Relaxed structures from a DFT study of these cases:
- B in place of one Nb atom 0.7 Å below the Si-terminated NbSi2(10-12) surface
- B in place of one Nb atom 1.2 Å below the Si-terminated NbSi2(10-12) surface
- B in place of one Nb atom 3.3 Å below the Si-terminated NbSi2(10-12) surface
- B in place of one Nb atom 4.1 Å below the Si-terminated NbSi2(10-12) surface

They can include metastable forms, forms that only their symmetry keeps from distorting, and reference structures, such as a clean host or a free molecule. Many lattices were held, and may come from another functional. Learned potentials proposed many of the starting structures, and made any amorphous part.

A slab (1 B, 23 Nb and 52 Si atoms), relaxed in rev-vdW-DF2 with the first 24 atoms held:
76
Lattice="9.6135 0 0 0 10.6258 0 0 0 23.9" pbc="T T F"
Si 1.15 6.619 5.537
Si 5.957 6.619 5.537
Si 3.553 10.208 5.5
Si 8.36 10.208 5.5
Si 2.403 2.51 5.987
Si 7.21 2.51 5.987
Si 3.657 5.579 6.362
Si 8.464 5.579 6.362
Nb 1.202 9.098 6.381
Nb 6.008 9.098 6.381
Nb 0 1.47 6.812
Nb 4.807 1.47 6.812
Nb 1.202 4.468 7.243
Nb 6.008 4.468 7.243
Si 3.657 7.987 7.262
Si 8.464 7.987 7.262
Si 2.403 0.43 7.637
Si 7.21 0.43 7.637
Si 3.553 3.358 8.124
Si 8.36 3.358 8.124
Si 1.15 6.947 8.087
Si 5.957 6.947 8.087
Si 0 9.874 8.573
Si 4.807 9.874 8.573
Si 1.248 2.298 8.913
Si 6.059 2.307 8.945
Nb 3.596 5.839 8.984
Nb 8.405 5.844 8.98
Nb 2.397 8.823 9.413
Nb 7.204 8.822 9.42
Nb 3.587 1.186 9.838
Nb 8.407 1.196 9.837
Si 1.244 4.712 9.814
Si 6.064 4.733 9.818
Si 0.007 7.808 10.263
Si 4.811 7.826 10.259
Si 3.598 3.67 10.635
Si 1.137 0.056 10.707
Si 5.947 0.097 10.709
Si 8.359 3.691 10.664
Si 2.359 6.645 11.139
Si 7.176 6.66 11.147
Nb 1.191 2.552 11.514
Nb 5.992 2.616 11.58
Si 3.63 9.7 11.577
Si 8.444 9.682 11.564
Nb 4.808 5.596 11.937
Nb 0.005 5.587 11.958
Si 3.687 1.515 12.448
Si 8.457 1.459 12.443
Nb 5.959 8.594 12.547
Si 2.415 4.504 12.635
Nb 1.159 8.512 12.584
Si 7.238 4.536 12.769
Si 1.137 0.453 13.22
Si 5.951 0.517 13.216
Si 8.245 7.442 13.319
Si 3.495 7.48 13.277
Si 9.564 3.348 13.671
Si 4.709 3.786 14.002
Nb 3.604 9.989 14.127
Nb 8.41 9.965 14.118
Si 1.355 6.167 14.22
Si 6.098 6.325 14.162
Nb 2.387 2.343 14.5
Nb 7.196 2.394 14.51
B 2.689 4.564 14.665
Nb 8.474 5.303 14.908
Si 0.037 1.324 15.332
Si 4.854 1.357 15.302
Si 4.71 7.853 15.333
Si 1.262 9.668 15.295
Si 6.075 9.757 15.268
Si 9.431 7.792 15.424
Si 0.963 4.05 15.821
Si 6.207 4.407 15.837

A slab (1 B, 23 Nb and 52 Si atoms), relaxed in rev-vdW-DF2 with the first 24 atoms held:
76
Lattice="9.6135 0 0 0 10.6258 0 0 0 23.9" pbc="T T F"
Si 1.15 6.619 5.537
Si 5.957 6.619 5.537
Si 3.553 10.208 5.5
Si 8.36 10.208 5.5
Si 2.403 2.51 5.987
Si 7.21 2.51 5.987
Si 3.657 5.579 6.362
Si 8.464 5.579 6.362
Nb 1.202 9.098 6.381
Nb 6.008 9.098 6.381
Nb 0 1.47 6.812
Nb 4.807 1.47 6.812
Nb 1.202 4.468 7.243
Nb 6.008 4.468 7.243
Si 3.657 7.987 7.262
Si 8.464 7.987 7.262
Si 2.403 0.43 7.637
Si 7.21 0.43 7.637
Si 3.553 3.358 8.124
Si 8.36 3.358 8.124
Si 1.15 6.947 8.087
Si 5.957 6.947 8.087
Si 0 9.874 8.573
Si 4.807 9.874 8.573
Si 1.258 2.303 8.918
Si 6.062 2.303 8.927
Nb 3.595 5.839 8.984
Nb 8.4 5.842 8.978
Nb 2.393 8.828 9.409
Nb 7.203 8.817 9.42
Nb 3.605 1.193 9.836
Nb 8.414 1.2 9.833
Si 1.251 4.717 9.823
Si 6.056 4.716 9.819
Si 0.005 7.807 10.247
Si 4.806 7.813 10.261
Si 8.362 3.69 10.646
Si 1.138 0.082 10.71
Si 5.945 0.067 10.721
Si 3.526 3.697 10.663
Si 2.347 6.653 11.137
Si 7.175 6.652 11.158
Nb 1.202 2.587 11.517
Nb 6.022 2.579 11.549
Si 3.628 9.673 11.563
Si 8.452 9.687 11.559
Nb 4.798 5.597 11.935
Nb 9.6 5.583 11.948
Si 3.669 1.485 12.434
Si 8.478 1.461 12.427
Nb 1.167 8.576 12.519
Nb 5.935 8.565 12.576
Si 7.251 4.516 12.773
Si 2.425 4.511 12.913
Si 5.945 0.478 13.227
Si 1.177 0.492 13.262
Si 8.268 7.457 13.322
Si 3.403 7.36 13.353
Si 4.678 3.59 13.569
Si 9.586 3.329 13.709
Si 1.221 6.346 14.14
Nb 3.558 9.947 14.102
Nb 8.414 9.98 14.111
Si 6.062 6.296 14.159
Nb 7.202 2.322 14.503
Nb 2.471 2.372 14.54
Nb 8.454 5.291 14.942
Si 1.218 9.493 15.239
Si 6.125 9.68 15.315
Si 4.801 1.113 15.432
Si 0.112 1.305 15.351
Si 4.701 7.827 15.37
B 4.982 3.065 15.47
Si 9.213 7.775 15.547
Si 1.105 4.233 15.663
Si 6.329 4.379 15.991

A slab (1 B, 23 Nb and 52 Si atoms), relaxed in rev-vdW-DF2 with the first 24 atoms held:
76
Lattice="9.6135 0 0 0 10.6258 0 0 0 23.9" pbc="T T F"
Si 1.15 6.619 5.537
Si 5.957 6.619 5.537
Si 3.553 10.208 5.5
Si 8.36 10.208 5.5
Si 2.403 2.51 5.987
Si 7.21 2.51 5.987
Si 3.657 5.579 6.362
Si 8.464 5.579 6.362
Nb 1.202 9.098 6.381
Nb 6.008 9.098 6.381
Nb 0 1.47 6.812
Nb 4.807 1.47 6.812
Nb 1.202 4.468 7.243
Nb 6.008 4.468 7.243
Si 3.657 7.987 7.262
Si 8.464 7.987 7.262
Si 2.403 0.43 7.637
Si 7.21 0.43 7.637
Si 3.553 3.358 8.124
Si 8.36 3.358 8.124
Si 1.15 6.947 8.087
Si 5.957 6.947 8.087
Si 0 9.874 8.573
Si 4.807 9.874 8.573
Si 1.254 2.296 8.94
Si 6.061 2.301 8.93
Nb 3.601 5.838 8.962
Nb 8.403 5.828 8.973
Nb 2.388 8.826 9.409
Nb 7.197 8.824 9.419
Nb 8.411 1.194 9.85
Si 1.247 4.718 9.809
Si 6.056 4.718 9.812
Nb 3.594 1.194 9.882
Si 4.798 7.803 10.222
Si 9.591 7.804 10.212
Si 1.126 0.078 10.74
Si 5.928 0.086 10.7
Si 3.573 3.686 10.656
Si 8.351 3.683 10.675
Si 7.18 6.626 11.134
Si 2.391 6.669 11.106
Nb 1.235 2.595 11.536
Nb 5.985 2.577 11.552
Si 3.643 9.658 11.576
Si 8.459 9.671 11.596
Nb 9.606 5.594 11.949
Nb 4.807 5.596 11.95
Si 8.47 1.458 12.446
Nb 1.165 8.535 12.409
Nb 5.983 8.556 12.439
Si 3.493 1.482 12.635
Si 2.38 4.715 12.648
Si 7.2 4.57 12.776
Si 5.905 0.434 13.199
Si 3.526 7.428 13.299
Si 8.33 7.454 13.292
Si 1.256 0.355 13.355
Si 9.504 3.368 13.625
Si 4.844 3.36 13.728
B 2.698 3.094 13.866
Si 1.18 6.423 14.241
Nb 3.606 9.858 14.161
Nb 8.339 9.946 14.204
Si 6.003 6.377 14.284
Nb 7.195 2.324 14.48
Nb 3.565 5.201 14.891
Nb 8.429 5.271 14.923
Si 1.199 8.984 15.012
Si 6.016 8.833 15.1
Si 0.023 1.348 15.325
Si 1.418 3.302 15.525
Si 5.59 0.605 15.552
Si 5.982 4.37 15.734
Si 3.958 7.603 15.726
Si 8.685 7.713 15.702

A slab (1 B, 23 Nb and 52 Si atoms), relaxed in rev-vdW-DF2 with the first 24 atoms held:
76
Lattice="9.6135 0 0 0 10.6258 0 0 0 23.9" pbc="T T F"
Si 1.15 6.619 5.537
Si 5.957 6.619 5.537
Si 3.553 10.208 5.5
Si 8.36 10.208 5.5
Si 2.403 2.51 5.987
Si 7.21 2.51 5.987
Si 3.657 5.579 6.362
Si 8.464 5.579 6.362
Nb 1.202 9.098 6.381
Nb 6.008 9.098 6.381
Nb 0 1.47 6.812
Nb 4.807 1.47 6.812
Nb 1.202 4.468 7.243
Nb 6.008 4.468 7.243
Si 3.657 7.987 7.262
Si 8.464 7.987 7.262
Si 2.403 0.43 7.637
Si 7.21 0.43 7.637
Si 3.553 3.358 8.124
Si 8.36 3.358 8.124
Si 1.15 6.947 8.087
Si 5.957 6.947 8.087
Si 0 9.874 8.573
Si 4.807 9.874 8.573
Si 6.06 2.297 8.933
Si 1.252 2.297 8.952
Nb 3.598 5.835 8.959
Nb 8.408 5.824 8.976
Nb 2.387 8.836 9.398
Nb 7.195 8.829 9.411
Nb 8.404 1.195 9.85
Si 1.246 4.719 9.814
Si 6.064 4.71 9.815
Nb 3.597 1.196 9.869
Si 4.794 7.8 10.214
Si 9.592 7.81 10.214
Si 1.128 0.094 10.74
Si 5.921 0.086 10.709
Si 3.578 3.679 10.665
Si 8.361 3.674 10.703
Si 7.183 6.624 11.128
Si 2.384 6.708 11.08
Nb 1.234 2.612 11.597
Nb 5.969 2.569 11.561
Si 3.658 9.682 11.567
Si 8.464 9.683 11.576
Nb 4.819 5.591 11.938
Nb 9.606 5.603 11.939
Si 8.473 1.477 12.449
Nb 5.989 8.547 12.419
Nb 1.164 8.563 12.412
Si 3.479 1.485 12.628
Si 2.402 4.788 12.58
Si 7.204 4.531 12.783
Si 6 0.392 13.231
Si 3.536 7.442 13.269
Si 8.316 7.412 13.281
Si 1.264 0.386 13.369
Si 4.787 3.288 13.766
Si 0.112 3.265 13.852
B 2.355 3.326 13.963
Si 1.157 6.439 14.247
Si 6.007 6.41 14.244
Nb 3.593 9.881 14.152
Nb 8.326 9.861 14.153
Nb 7.231 2.325 14.513
Nb 3.586 5.232 14.865
Nb 8.432 5.231 14.921
Si 1.218 8.927 15.045
Si 5.981 8.948 15.079
Si 9.571 1.164 15.255
Si 5.313 0.807 15.474
Si 1.285 4.39 15.7
Si 5.973 4.404 15.711
Si 3.979 7.641 15.687
Si 8.777 7.669 15.676

A slab (1 B, 23 Nb and 52 Si atoms), relaxed in rev-vdW-DF2 with the first 24 atoms held:
76
Lattice="9.6135 0 0 0 10.6258 0 0 0 23.9" pbc="T T F"
Si 1.15 6.619 5.537
Si 5.957 6.619 5.537
Si 3.553 10.208 5.5
Si 8.36 10.208 5.5
Si 2.403 2.51 5.987
Si 7.21 2.51 5.987
Si 3.657 5.579 6.362
Si 8.464 5.579 6.362
Nb 1.202 9.098 6.381
Nb 6.008 9.098 6.381
Nb 0 1.47 6.812
Nb 4.807 1.47 6.812
Nb 1.202 4.468 7.243
Nb 6.008 4.468 7.243
Si 3.657 7.987 7.262
Si 8.464 7.987 7.262
Si 2.403 0.43 7.637
Si 7.21 0.43 7.637
Si 3.553 3.358 8.124
Si 8.36 3.358 8.124
Si 1.15 6.947 8.087
Si 5.957 6.947 8.087
Si 0 9.874 8.573
Si 4.807 9.874 8.573
Si 1.258 2.299 8.899
Si 6.058 2.305 8.925
Nb 3.591 5.842 8.976
Nb 8.398 5.834 8.974
Nb 2.395 8.816 9.421
Nb 7.199 8.825 9.415
Nb 8.41 1.197 9.833
Si 1.247 4.721 9.823
Si 6.045 4.729 9.819
Nb 3.604 1.197 9.856
Si 4.791 7.798 10.238
Si 9.61 7.802 10.222
Si 1.135 0.071 10.737
Si 5.922 0.083 10.703
Si 3.548 3.683 10.688
Si 8.34 3.694 10.667
Si 7.181 6.63 11.139
Si 2.384 6.61 11.184
Nb 1.21 2.559 11.46
Nb 5.98 2.583 11.548
Si 3.66 9.702 11.584
Si 8.476 9.672 11.577
Nb 4.804 5.589 11.977
Nb 9.606 5.601 11.962
Si 8.437 1.446 12.415
Nb 1.176 8.582 12.425
Nb 6.005 8.572 12.433
Si 3.489 1.521 12.579
Si 2.402 4.509 12.817
Si 7.179 4.55 12.781
Si 5.969 0.443 13.217
Si 3.547 7.457 13.31
Si 8.354 7.471 13.27
Si 1.289 0.48 13.375
Si 9.587 3.371 13.467
Si 4.796 3.333 13.752
Nb 3.619 9.91 14.171
Nb 8.355 9.954 14.174
Si 1.179 6.426 14.274
Si 6.039 6.425 14.267
Nb 7.294 2.4 14.515
Nb 8.443 5.233 14.91
Nb 3.632 5.307 14.951
Si 1.26 8.915 15.055
Si 6.034 8.939 15.093
Si 9.597 1.164 15.434
Si 5.555 0.732 15.54
B 9.4 3.143 15.471
Si 1.372 4.336 15.693
Si 5.94 4.395 15.717
Si 4.027 7.69 15.725
Si 8.797 7.708 15.68

A slab (1 B, 23 Nb and 52 Si atoms), relaxed in rev-vdW-DF2 with the first 24 atoms held:
76
Lattice="9.6135 0 0 0 10.6258 0 0 0 23.9" pbc="T T F"
Si 1.15 6.619 5.537
Si 5.957 6.619 5.537
Si 3.553 10.208 5.5
Si 8.36 10.208 5.5
Si 2.403 2.51 5.987
Si 7.21 2.51 5.987
Si 3.657 5.579 6.362
Si 8.464 5.579 6.362
Nb 1.202 9.098 6.381
Nb 6.008 9.098 6.381
Nb 0 1.47 6.812
Nb 4.807 1.47 6.812
Nb 1.202 4.468 7.243
Nb 6.008 4.468 7.243
Si 3.657 7.987 7.262
Si 8.464 7.987 7.262
Si 2.403 0.43 7.637
Si 7.21 0.43 7.637
Si 3.553 3.358 8.124
Si 8.36 3.358 8.124
Si 1.15 6.947 8.087
Si 5.957 6.947 8.087
Si 0 9.874 8.573
Si 4.807 9.874 8.573
Si 1.252 2.299 8.941
Si 6.057 2.304 8.929
Nb 3.587 5.828 8.976
Nb 8.407 5.849 8.985
Nb 2.397 8.823 9.374
Nb 7.195 8.821 9.4
Nb 3.609 1.21 9.818
Si 1.248 4.721 9.845
Si 6.042 4.711 9.829
Nb 8.418 1.182 9.853
Si 4.77 7.801 10.202
Si 0.088 7.841 10.372
Si 1.191 0.086 10.709
Si 5.9 0.082 10.722
Si 3.533 3.697 10.68
Si 8.363 3.71 10.697
Si 7.142 6.605 11.129
Si 2.321 6.729 11.107
Nb 6.012 2.573 11.542
Si 3.63 9.699 11.536
Si 8.362 9.71 11.532
Nb 1.197 2.572 11.566
Nb 4.764 5.603 11.966
Nb 9.567 5.654 11.982
Si 3.664 1.482 12.418
Si 8.451 1.469 12.44
Nb 5.939 8.548 12.4
B 0.017 8.299 12.486
Si 7.154 4.543 12.813
Si 2.351 4.572 12.794
Si 1.242 0.361 13.328
Si 5.984 0.366 13.32
Si 3.537 7.455 13.287
Si 8.049 7.319 13.371
Si 4.789 3.318 13.781
Si 9.591 3.328 13.798
Si 1.291 8.634 14.047
Nb 8.364 9.821 14.079
Nb 3.595 9.93 14.115
Si 1.148 6.251 14.382
Si 5.897 6.46 14.355
Nb 2.396 2.331 14.504
Nb 7.194 2.309 14.5
Nb 3.575 5.276 14.93
Nb 8.383 5.268 14.982
Si 6.014 8.949 15.076
Si 0.028 1.286 15.234
Si 4.844 1.293 15.3
Si 8.861 7.756 15.633
Si 5.953 4.35 15.687
Si 3.968 7.752 15.693
Si 1.122 4.26 15.777

A slab (1 B, 23 Nb and 52 Si atoms), relaxed in rev-vdW-DF2 with the first 24 atoms held:
76
Lattice="9.6135 0 0 0 10.6258 0 0 0 23.9" pbc="T T F"
Si 1.15 6.619 5.537
Si 5.957 6.619 5.537
Si 3.553 10.208 5.5
Si 8.36 10.208 5.5
Si 2.403 2.51 5.987
Si 7.21 2.51 5.987
Si 3.657 5.579 6.362
Si 8.464 5.579 6.362
Nb 1.202 9.098 6.381
Nb 6.008 9.098 6.381
Nb 0 1.47 6.812
Nb 4.807 1.47 6.812
Nb 1.202 4.468 7.243
Nb 6.008 4.468 7.243
Si 3.657 7.987 7.262
Si 8.464 7.987 7.262
Si 2.403 0.43 7.637
Si 7.21 0.43 7.637
Si 3.553 3.358 8.124
Si 8.36 3.358 8.124
Si 1.15 6.947 8.087
Si 5.957 6.947 8.087
Si 0 9.874 8.573
Si 4.807 9.874 8.573
Si 1.244 2.28 8.944
Si 6.057 2.306 8.931
Nb 3.586 5.835 8.984
Nb 8.405 5.832 8.969
Nb 2.403 8.83 9.372
Nb 7.212 8.814 9.438
Nb 3.602 1.202 9.834
Si 1.246 4.7 9.829
Si 6.046 4.717 9.813
Nb 8.41 1.189 9.851
Si 4.788 7.807 10.208
Si 0.063 7.787 10.345
Si 5.952 0.095 10.714
Si 3.524 3.696 10.675
Si 8.348 3.69 10.682
Si 1.125 0.029 10.752
Si 7.187 6.612 11.146
Si 2.251 6.756 11.096
Nb 5.984 2.594 11.548
Si 3.648 9.728 11.538
Nb 1.184 2.562 11.565
Si 8.496 9.699 11.594
Nb 4.79 5.574 11.964
Nb 9.594 5.582 11.959
Si 3.636 1.482 12.437
Si 8.423 1.493 12.438
Nb 5.994 8.577 12.417
Si 2.358 4.529 12.791
Si 7.182 4.558 12.8
Si 3.593 7.538 12.989
Si 8.343 7.473 13.232
Si 1.182 0.341 13.308
Si 5.943 0.432 13.267
Si 4.761 3.34 13.791
Si 9.582 3.338 13.792
Nb 3.525 9.876 14.138
Si 5.972 6.509 14.243
Nb 8.329 9.923 14.197
Si 1.071 6.326 14.294
Nb 2.374 2.336 14.507
Nb 7.17 2.345 14.514
Si 1.049 8.943 14.673
B 2.626 7.639 14.754
Nb 3.545 5.396 14.883
Nb 8.365 5.291 14.975
Si 5.952 9.157 15.076
Si 0.033 1.348 15.275
Si 4.839 1.255 15.301
Si 5.937 4.419 15.65
Si 8.457 7.732 15.646
Si 1.133 4.316 15.734
Si 4.362 7.613 15.964

A slab (1 B, 23 Nb and 52 Si atoms), relaxed in rev-vdW-DF2 with the first 24 atoms held:
76
Lattice="9.6135 0 0 0 10.6258 0 0 0 23.9" pbc="T T F"
Si 1.15 6.619 5.537
Si 5.957 6.619 5.537
Si 3.553 10.208 5.5
Si 8.36 10.208 5.5
Si 2.403 2.51 5.987
Si 7.21 2.51 5.987
Si 3.657 5.579 6.362
Si 8.464 5.579 6.362
Nb 1.202 9.098 6.381
Nb 6.008 9.098 6.381
Nb 0 1.47 6.812
Nb 4.807 1.47 6.812
Nb 1.202 4.468 7.243
Nb 6.008 4.468 7.243
Si 3.657 7.987 7.262
Si 8.464 7.987 7.262
Si 2.403 0.43 7.637
Si 7.21 0.43 7.637
Si 3.553 3.358 8.124
Si 8.36 3.358 8.124
Si 1.15 6.947 8.087
Si 5.957 6.947 8.087
Si 0 9.874 8.573
Si 4.807 9.874 8.573
Si 6.062 2.303 8.92
Si 1.185 2.254 9.003
Nb 3.591 5.815 8.975
Nb 8.41 5.839 8.964
Nb 7.198 8.817 9.404
Nb 2.385 8.855 9.424
Nb 8.409 1.196 9.817
Si 1.249 4.69 9.845
Si 6.078 4.697 9.823
Nb 3.585 1.185 9.905
Si 0 7.823 10.193
Si 4.797 7.792 10.205
Si 5.964 0.072 10.728
Si 3.527 3.662 10.676
Si 8.413 3.693 10.676
Si 1.168 0.324 10.778
Si 2.391 6.637 11.12
Si 7.192 6.609 11.13
Nb 6.062 2.581 11.53
Si 8.476 9.677 11.539
Si 3.681 9.625 11.57
Nb 0.015 5.651 11.948
B 2.195 1.877 11.991
Nb 4.801 5.576 11.951
Si 8.428 1.485 12.364
Nb 6.014 8.535 12.396
Nb 1.196 8.569 12.38
Si 4.048 1.319 12.528
Si 2.294 4.44 12.7
Si 7.231 4.572 12.763
Si 3.54 7.421 13.258
Si 8.355 7.457 13.266
Si 1.312 0.284 13.405
Si 6.136 0.31 13.423
Si 0.058 3.463 13.594
Si 4.882 3.375 13.736
Nb 8.48 9.924 14.1
Nb 3.668 9.876 14.168
Nb 2.457 2.34 14.308
Si 1.217 6.478 14.29
Si 6.017 6.451 14.275
Nb 7.284 2.381 14.45
Nb 3.62 5.269 14.885
Nb 8.436 5.301 14.925
Si 6.117 8.869 15.042
Si 0.121 1.456 15.131
Si 1.275 8.885 15.05
Si 4.872 1.386 15.261
Si 1.19 4.35 15.614
Si 6.018 4.377 15.679
Si 3.97 7.68 15.656
Si 8.735 7.736 15.666

A slab (1 B, 23 Nb and 52 Si atoms), relaxed in rev-vdW-DF2 with the first 24 atoms held:
76
Lattice="9.6135 0 0 0 10.6258 0 0 0 23.9" pbc="T T F"
Si 1.15 6.619 5.537
Si 5.957 6.619 5.537
Si 3.553 10.208 5.5
Si 8.36 10.208 5.5
Si 2.403 2.51 5.987
Si 7.21 2.51 5.987
Si 3.657 5.579 6.362
Si 8.464 5.579 6.362
Nb 1.202 9.098 6.381
Nb 6.008 9.098 6.381
Nb 0 1.47 6.812
Nb 4.807 1.47 6.812
Nb 1.202 4.468 7.243
Nb 6.008 4.468 7.243
Si 3.657 7.987 7.262
Si 8.464 7.987 7.262
Si 2.403 0.43 7.637
Si 7.21 0.43 7.637
Si 3.553 3.358 8.124
Si 8.36 3.358 8.124
Si 1.15 6.947 8.087
Si 5.957 6.947 8.087
Si 0 9.874 8.573
Si 4.807 9.874 8.573
Si 6.064 2.313 8.93
Si 1.217 2.269 9.046
Nb 3.588 5.821 8.982
Nb 8.401 5.845 8.972
Nb 2.39 8.836 9.411
Nb 7.196 8.826 9.409
Nb 3.633 1.184 9.809
Nb 8.411 1.203 9.796
Si 6.054 4.708 9.833
Si 1.253 4.69 9.863
Si 0.009 7.818 10.198
Si 4.786 7.805 10.211
Si 1.201 0.246 10.643
Si 5.943 0.103 10.724
Si 3.474 3.673 10.678
Si 8.403 3.695 10.687
Si 2.372 6.641 11.139
Si 7.169 6.627 11.141
Nb 6.011 2.61 11.566
Si 3.662 9.714 11.558
Si 8.446 9.656 11.552
Nb 4.78 5.595 11.973
Nb 9.604 5.662 11.966
Si 8.306 1.403 12.292
Si 3.666 1.53 12.433
Nb 1.178 8.6 12.408
Nb 5.978 8.573 12.403
Si 2.314 4.46 12.777
Si 7.214 4.582 12.789
Si 1.391 0.403 13.167
Si 5.963 0.414 13.343
Si 3.516 7.474 13.273
Si 8.316 7.493 13.289
Si 0.128 3.621 13.726
Si 4.804 3.384 13.778
B 9.555 1.602 13.886
Nb 8.429 10.024 14.123
Nb 3.604 9.944 14.175
Si 1.203 6.499 14.264
Si 5.979 6.515 14.296
Nb 7.243 2.391 14.449
Nb 2.368 2.395 14.506
Nb 3.598 5.334 14.937
Nb 8.402 5.379 14.962
Si 6.068 9.001 15.03
Si 1.215 9.072 15.055
Si 4.864 1.423 15.308
Si 0.465 0.851 15.736
Si 6 4.403 15.677
Si 3.948 7.761 15.664
Si 8.837 7.792 15.674
Si 1.158 4.48 15.764
